Relaxed surfaces of Tl2Cu2SiS4 (Ccce)

Miller indices refer to the conventional cell with roughly a = 5.3 Å, b = 13.0 Å, c = 10.8 Å. A slab's termination, or an adsorbate's site, needn't be the most stable one. Unless it was free, the lattice is the bulk crystal's, which may come from another functional.

A (010) slab (8 Cu, 16 S, 4 Si and 8 Tl atoms), relaxed in r2SCAN+rVV10:
36
Lattice="5.3086 0 0 0 10.7471 0 0 0 27.4814" pbc="T T F"
Tl 1.024 4.111 7.634
Tl 1.63 9.485 7.634
S 1.13 1.255 9.168
S 3.732 4.047 9.168
S 1.524 6.629 9.168
S 4.231 9.42 9.168
Si 5.285 0.015 10.455
Cu 2.606 2.364 10.509
Cu 5.256 2.989 10.525
Si 2.678 5.388 10.455
Cu 0.048 7.737 10.509
Cu 2.707 8.362 10.525
S 1.471 4.159 11.744
S 1.184 9.532 11.744
S 4.115 1.214 11.773
S 3.848 6.587 11.773
Tl 1.336 1.346 13.72
Tl 1.318 6.72 13.72
Tl 3.972 4.027 13.762
Tl 3.991 9.401 13.762
S 3.838 1.215 15.737
S 1.193 4.16 15.708
S 4.125 6.589 15.737
S 1.461 9.533 15.708
Cu 0.053 2.385 16.956
Cu 2.702 3.01 16.973
Si 0.024 5.359 17.026
Cu 2.602 7.759 16.956
Cu 5.26 8.383 16.973
Si 2.63 10.733 17.026
S 1.576 1.327 18.313
S 4.178 4.118 18.313
S 1.078 6.701 18.313
S 3.784 9.492 18.313
Tl 4.284 1.262 19.847
Tl 3.678 6.636 19.847

A (111) slab (12 Cu, 24 S, 6 Si and 12 Tl atoms), relaxed in r2SCAN+rVV10:
54
Lattice="7.0588 0 0 1.9962 11.8193 0 0 0 27.2324" pbc="T T F"
S 3.482 1.321 7.115
Tl 1.765 4.055 7.44
S 4.342 9.367 7.905
S 6.816 6.844 8.008
Cu 5.541 11.142 8.227
Tl 0.765 0.423 8.527
Cu 5.517 5.087 8.62
S 5.987 3.003 8.945
Si 4.215 1.793 9.024
S 3.527 6.27 8.984
Si 5.146 7.726 8.969
Tl 1.7 8.771 9.568
S 4.907 0.003 10.019
S 2.586 2.743 10.082
Cu 3.825 4.705 10.539
Cu 5.225 10.446 10.63
Tl 7.569 5.548 10.862
S 5.794 8.209 10.977
S 3.304 11.115 11.632
Tl 6.611 2.047 11.876
Cu 2.984 2.982 12.312
Cu 4.108 8.823 12.372
S 4.724 4.808 12.594
S 2.329 7.448 12.741
Tl 7.612 10.337 13.026
S 3.671 1.177 13.541
Si 4.05 11.602 13.573
S 1.463 4.268 13.691
Si 3.081 5.663 13.659
Tl 6.578 6.928 14.206
S 4.802 9.818 14.491
S 0.411 0.638 14.639
Cu 2.15 2.463 14.921
Cu 3.022 8.443 14.861
Tl 5.583 3.399 15.356
S 3.826 6.15 15.6
S 8.396 9.057 16.255
Tl 6.621 11.718 16.371
Cu 1.906 6.819 16.603
Cu 1.31 0.741 16.694
S 2.549 2.703 17.151
S 7.287 5.443 17.213
Tl 5.431 8.494 17.664
Si 0.919 3.652 18.209
S 3.604 10.995 18.249
S 6.206 2.443 18.287
Si 1.985 9.539 18.263
Cu 6.676 0.359 18.613
Tl 4.37 5.022 18.706
Cu 1.589 6.123 19.006
S 7.374 10.421 19.225
S 2.789 7.898 19.327
Tl 3.369 1.39 19.792
S 1.653 4.124 20.117

A (011) slab (12 Cu, 24 S, 6 Si and 12 Tl atoms), relaxed in r2SCAN+rVV10:
54
Lattice="5.3086 0 0 0 16.9299 0 0 0 26.4204" pbc="T T F"
S 3.625 4.867 7.134
S 1.684 13.332 7.134
Tl 4.198 2.123 8.041
Cu 5.228 5.972 7.982
Tl 1.111 10.588 8.041
Cu 0.08 14.437 7.982
Si 2.624 5.118 8.981
S 1.509 6.936 9.001
Si 2.685 13.583 8.981
S 3.799 15.401 9.001
S 1.529 3.267 9.225
S 3.779 11.732 9.225
Tl 1.277 0.022 10.139
Tl 4.032 8.487 10.139
S 3.829 5.247 10.778
S 1.48 13.712 10.778
Cu 5.292 3.498 10.89
Cu 0.016 11.963 10.89
S 4.096 1.462 11.438
Cu 2.609 3.219 11.389
S 1.212 9.927 11.438
Cu 2.699 11.684 11.389
Tl 1.343 6.657 12.144
Tl 3.965 15.122 12.144
S 1.142 3.424 13.115
S 4.166 11.889 13.115
Si 5.275 1.643 13.21
Si 0.034 10.108 13.21
S 4.166 8.326 13.306
S 1.142 16.791 13.306
Tl 3.965 5.093 14.277
Tl 1.343 13.558 14.277
Cu 2.609 0.066 15.031
S 4.096 1.824 14.982
Cu 2.699 8.531 15.031
S 1.212 10.289 14.982
Cu 0.016 8.252 15.531
Cu 5.292 16.717 15.531
S 1.48 6.503 15.642
S 3.829 14.968 15.642
Tl 1.277 3.263 16.282
Tl 4.032 11.728 16.282
S 1.529 0.018 17.196
S 3.779 8.483 17.196
S 3.799 4.815 17.419
Si 2.685 6.632 17.44
S 1.509 13.28 17.419
Si 2.624 15.097 17.44
Tl 4.198 1.163 18.379
Cu 0.08 5.779 18.439
Tl 1.111 9.628 18.379
Cu 5.228 14.244 18.439
S 1.684 6.883 19.287
S 3.625 15.348 19.287

A (010) slab (12 Cu, 24 S, 6 Si and 12 Tl atoms), relaxed in r2SCAN+rVV10 with the first 22 atoms held:
54
Lattice="5.3086 0 0 0 10.7471 0 0 0 34.0221" pbc="T T F"
Tl 1.327 1.34 13.741
Tl 3.981 4.034 13.741
Tl 1.327 6.713 13.741
Tl 3.981 9.407 13.741
S 3.826 1.239 15.722
S 1.172 4.135 15.722
S 4.137 6.612 15.722
S 1.483 9.508 15.722
Si 2.654 0 17.011
Cu 0 2.405 17.011
Cu 2.654 2.969 17.011
Si 0 5.374 17.011
Cu 2.654 7.778 17.011
Cu 0 8.342 17.011
S 1.483 1.239 18.3
S 4.137 4.135 18.3
S 1.172 6.612 18.3
S 3.826 9.508 18.3
Tl 3.981 1.34 20.281
Tl 1.327 4.034 20.281
Tl 3.981 6.713 20.281
Tl 1.327 9.407 20.281
Tl 1.024 4.111 7.634
Tl 1.63 9.485 7.634
S 1.13 1.255 9.168
S 3.732 4.047 9.168
S 1.524 6.629 9.168
S 4.231 9.42 9.168
Si 5.285 0.015 10.455
Cu 2.606 2.364 10.509
Cu 5.256 2.989 10.525
Si 2.678 5.388 10.455
Cu 0.048 7.737 10.509
Cu 2.707 8.362 10.525
S 1.471 4.159 11.744
S 1.184 9.532 11.744
S 4.115 1.214 11.773
S 3.848 6.587 11.773
S 3.848 4.16 22.249
S 4.115 9.533 22.249
S 1.184 1.215 22.278
S 1.471 6.589 22.278
Cu 2.707 2.385 23.497
Cu 0.048 3.01 23.514
Cu 5.256 7.759 23.497
Cu 2.606 8.383 23.514
Si 2.678 5.359 23.567
Si 5.285 10.733 23.567
S 4.231 1.327 24.854
S 1.524 4.118 24.854
S 3.732 6.701 24.854
S 1.13 9.492 24.854
Tl 1.63 1.262 26.388
Tl 1.024 6.636 26.388
